Relaxed point defects in ZnMoO4 (P-1)

Each is one defect in a periodic cell, named by the atoms that it adds and removes. Nearby atoms may have rearranged, and its site needn't be the most stable one. Unless it was free, the lattice is the bulk crystal's, which may come from another functional.

One interstitial Na atom (Mo12NaO48Zn12, charge -1, atomic moments summing to 1.8 μB), loosely relaxed in r2SCAN:
73
Lattice="-5.1471 -8.2396 -0.0003 -4.1528 1.6767 -9.1001 8.7619 -8.0463 -0.0199" pbc="T T T"
O 0.279 -10.193 -8.48
O -7.012 -7.457 -8.464
O 0.043 -7.409 -8.505
O -1.671 -2.062 -8.503
O -0.018 -4.401 -8.35
O -6.91 -4.492 -8.348
Zn -4.907 -4.174 -8.282
Zn 2.041 -4.105 -8.29
O -1.109 -12.668 -7.817
Na 2.123 -8.967 -7.78
O -2.931 -4.491 -7.771
Mo 0.438 -11.749 -7.636
Mo -1.393 -3.547 -7.644
O 1.894 -5.74 -6.986
Mo -6.599 -6.822 -6.911
Mo 0.326 -6.69 -6.94
O -5.076 -5.861 -6.944
O -3.232 -10.865 -6.837
O -5.116 -2.67 -6.77
O -3.074 -8.004 -6.604
O 3.868 -7.937 -6.478
Zn -3.149 -6.062 -6.495
Zn 3.791 -5.963 -6.477
O 0.709 -13.998 -6.235
O -1.126 -5.874 -6.155
O 0.821 -8.122 -5.971
O 0.732 -11.305 -5.9
O -6.272 -8.189 -5.884
O -1.05 -3.145 -5.936
Mo -3.009 -9.537 -5.727
Mo 3.988 -9.479 -5.58
O -1.468 -9.662 -4.923
O -3.208 -1.597 -4.814
Zn 0.55 -9.714 -4.723
O -3.245 -5.114 -4.698
O 3.752 -5.037 -4.674
Zn -1.191 -1.599 -4.698
Zn 0.693 -12.988 -4.443
O -4.275 -9.552 -4.429
Zn -1.102 -4.867 -4.433
O 2.679 -9.512 -4.344
O 2.704 -13.074 -4.226
O 0.934 -4.925 -4.232
Mo -4.509 -5.173 -3.418
Mo 2.463 -5.068 -3.407
O 5.717 -6.438 -3.266
O -1.242 -3.315 -3.251
O 0.519 -11.454 -3.192
O -1.279 -6.456 -3.184
O 0.511 -8.72 -2.934
O -1.261 -0.629 -2.889
Zn -4.337 -8.649 -2.612
Zn 2.562 -8.537 -2.564
O -4.446 -6.716 -2.559
O 2.505 -6.603 -2.524
O 4.473 -11.894 -2.319
O 2.668 -3.74 -2.292
O 4.517 -8.762 -2.179
Mo -0.911 -7.842 -2.202
Mo 6.041 -7.8 -2.235
O -2.402 -8.847 -2.139
Mo 0.84 -11.112 -1.465
Mo -0.929 -2.93 -1.527
O 2.332 -10.097 -1.298
O 0.584 -1.955 -1.331
Zn 4.317 -10.476 -0.89
Zn -2.579 -10.54 -0.821
O 6.409 -10.177 -0.814
O -0.546 -10.33 -0.723
O 6.453 -7.19 -0.676
O 1.145 -12.616 -0.641
O -0.447 -7.27 -0.638
O -0.684 -4.38 -0.574

One interstitial Na atom (Mo30NaO120Zn30, charge +1), loosely relaxed in r2SCAN:
181
Lattice="0.9943 9.9164 -9.0999 11.1073 -1.58 9.0903 11.5635 -6.2728 -9.1299" pbc="T T T"
O 11.82 2.143 -15.634
Zn 11.766 4.077 -15.607
Mo 11.877 0.574 -14.828
O 13.431 0.42 -14.051
O 11.711 5.02 -13.815
O 8.894 5.115 -13.289
Mo 10.449 4.957 -12.515
O 13.636 3.67 -12.297
O 6.688 6.743 -12.273
O 15.393 1.375 -12.078
Zn 17.552 1.515 -11.882
Zn 10.546 1.452 -11.742
O 10.508 3.385 -11.711
O 17.415 3.439 -11.702
O 12.47 -1.904 -11.377
Mo 13.993 2.264 -11.353
O 12.522 1.247 -11.283
Mo 15.78 -1.041 -10.637
Mo 7.034 7.061 -10.54
O 10.308 -0.06 -10.434
O 17.202 0.083 -10.44
Zn 12.317 -0.435 -9.949
Zn 3.559 7.658 -9.875
O 14.411 -0.308 -9.819
O 7.421 2.721 -9.752
O 14.496 2.762 -9.755
O 7.403 5.552 -9.777
O 5.629 7.77 -9.772
Na 16.415 1.619 -8.875
O 12.114 -1.787 -8.457
O 19.051 -1.665 -8.468
O 12.11 1.022 -8.501
O 18.875 1.158 -8.482
O 10.329 6.332 -8.452
O 3.328 9.09 -8.451
O 13.898 -3.983 -8.422
O 5.123 4.038 -8.438
O 12.096 4.108 -8.423
O 3.348 6.259 -8.418
Zn 15.951 -3.865 -8.313
Zn 7.188 4.158 -8.315
Zn 14.141 4.26 -8.312
O 11.018 -4.325 -7.814
O 9.216 3.805 -7.819
O 16.206 3.793 -7.82
Mo 12.487 -3.277 -7.661
Mo 3.719 4.746 -7.666
Mo 10.689 4.837 -7.661
O 15.775 -5.507 -6.955
O 7.002 2.509 -6.96
O 20.905 2.687 -6.991
Mo 14.303 -6.54 -6.904
O 8.87 -2.485 -6.868
O 15.824 -2.314 -6.928
Mo 5.539 1.465 -6.912
Mo 12.48 1.594 -6.918
Mo 19.418 1.692 -6.908
O 13.966 2.625 -6.946
O 7.094 5.65 -6.908
O 14.071 5.723 -6.866
O 16.011 0.562 -6.682
O 9.022 0.367 -6.507
Zn 8.951 2.305 -6.49
Zn 15.851 2.478 -6.278
O 12.864 -5.665 -6.221
O 4.092 2.339 -6.24
O 11.048 2.462 -6.221
O 18.024 2.569 -6.148
O 19.762 -2.851 -5.951
O 19.793 0.296 -5.957
O 12.838 -2.937 -5.937
O 5.886 0.097 -5.905
O 12.824 0.215 -5.929
O 4.068 5.059 -5.934
O 11.027 5.177 -5.933
O 4.077 8.266 -5.884
Mo 16.041 -1.006 -5.798
Mo 9.083 -1.201 -5.699
Mo 7.292 6.926 -5.739
O 17.586 -1.168 -5.015
O 10.638 -1.349 -4.922
O 8.831 6.785 -4.936
O 17.651 -4.832 -4.711
Zn 12.652 -1.404 -4.682
Zn 19.611 -1.324 -4.698
O 1.937 3.138 -4.715
O 8.891 3.266 -4.704
Zn 3.877 6.606 -4.72
Zn 10.851 6.717 -4.675
Zn 5.702 -1.502 -4.65
O 15.859 3.417 -4.597
Zn 12.818 -4.629 -4.463
Zn 19.771 -4.547 -4.477
O 14.794 -1.056 -4.494
Zn 4.052 3.369 -4.479
O 5.996 6.828 -4.464
O 7.814 -1.264 -4.406
O 21.716 -1.067 -4.444
Zn 10.996 3.512 -4.442
Zn 17.997 3.621 -4.389
O 14.837 -4.731 -4.204
O 6.065 3.326 -4.204
O 13.018 3.439 -4.157
Mo 16.385 -4.9 -3.422
Mo 7.615 3.196 -3.416
Mo 14.548 3.302 -3.337
O 19.58 -6.182 -3.244
O 12.665 -3.1 -3.21
O 19.591 -3.013 -3.223
O 3.868 1.778 -3.213
O 10.831 1.869 -3.239
O 17.78 1.962 -3.227
O 3.869 4.915 -3.222
O 10.826 5.051 -3.184
O 5.663 -0.465 -2.884
O 12.627 -0.381 -2.917
O 19.562 -0.294 -2.936
O 10.802 7.766 -2.901
Zn 7.752 -0.309 -2.613
Zn 14.702 -0.221 -2.626
O 7.692 1.631 -2.604
O 14.628 1.724 -2.556
O 16.604 -3.618 -2.259
O 7.796 4.49 -2.251
O 9.675 -3.68 -2.248
O 2.749 -0.632 -2.155
O 9.712 -0.536 -2.175
O 16.655 -0.457 -2.203
Mo 4.216 0.406 -2.21
Mo 11.18 0.498 -2.236
Mo 18.125 0.578 -2.24
O 14.739 4.574 -2.168
O 7.888 7.589 -2.161
Mo 9.363 8.635 -2.215
Mo 13.001 -2.797 -1.476
Mo 19.942 -2.684 -1.496
Mo 11.17 5.389 -1.456
O 7.513 -1.82 -1.29
O 14.469 -1.754 -1.33
O 12.638 6.427 -1.296
Zn 9.536 -2.195 -0.826
Zn 16.479 -2.122 -0.845
Zn 7.73 5.969 -0.81
O 20.318 -6.978 -0.669
O 13.367 -4.304 -0.694
O 20.316 -4.177 -0.704
O 11.603 -2.076 -0.712
O 18.534 -1.977 -0.731
O 11.566 1.074 -0.659
O 4.618 3.756 -0.705
O 11.54 3.891 -0.673
O 9.766 6.109 -0.682
O 4.606 0.975 -0.631
O 16.232 -3.516 0.638
O 9.3 -0.767 0.631
O 16.26 -0.693 0.601
O 18.052 -5.676 0.701
O 9.266 2.393 0.683
Zn 20.122 -5.533 0.79
Zn 11.333 2.505 0.799
O 6.396 2.061 1.297
O 13.354 2.129 1.268
Mo 7.864 3.106 1.446
Mo 16.632 -4.986 1.455
O 11.154 0.843 2.144
Mo 9.687 -0.192 2.208
O 11.203 3.985 2.227
O 6.223 -1.414 2.572
O 13.171 -1.331 2.576
Zn 6.17 0.528 2.599
Zn 13.11 0.609 2.579
O 8.246 0.697 2.882
O 16.951 -4.628 3.175
O 10.03 -1.563 3.214
Mo 13.247 -2.893 3.395
O 14.793 -3.016 4.191
O 11.968 -2.961 4.679
O 10.223 1.661 4.907
Mo 11.782 1.505 5.674
Zn 11.907 -2.001 6.465
O 11.842 -0.062 6.481
